Relaxed point defects in MoNb5Sb2 (P42/nnm)

Each is one defect in a periodic cell, named by the atoms that it adds and removes. Nearby atoms may have rearranged, and its site needn't be the most stable one. Unless it was free, the lattice is the bulk crystal's, which may come from another functional.

One interstitial O atom (Mo2Nb10OSb4), relaxed in r2SCAN with the lattice free:
17
Lattice="0.0061 -0.0367 5.352 7.4917 -0.0396 5.3613 0.0033 7.4477 5.2998" pbc="T T T"
Nb 0.988 2.737 3.953
Nb 2.771 0.81 4.053
Nb 4.737 0.892 6.408
Sb 1.881 1.845 6.635
Nb 0.996 4.571 6.567
Mo 3.805 3.626 7.94
Nb 0.078 7.38 7.91
Sb 5.744 1.842 9.238
Sb 1.879 5.424 9.232
Nb 6.605 4.583 9.299
Nb 4.756 6.39 9.494
Nb 3.818 3.624 10.617
Mo 0.013 7.358 10.589
Nb 2.761 6.473 11.801
Nb 6.614 2.646 11.941
Sb 5.755 5.381 12.007
O 3.929 7.311 13.262
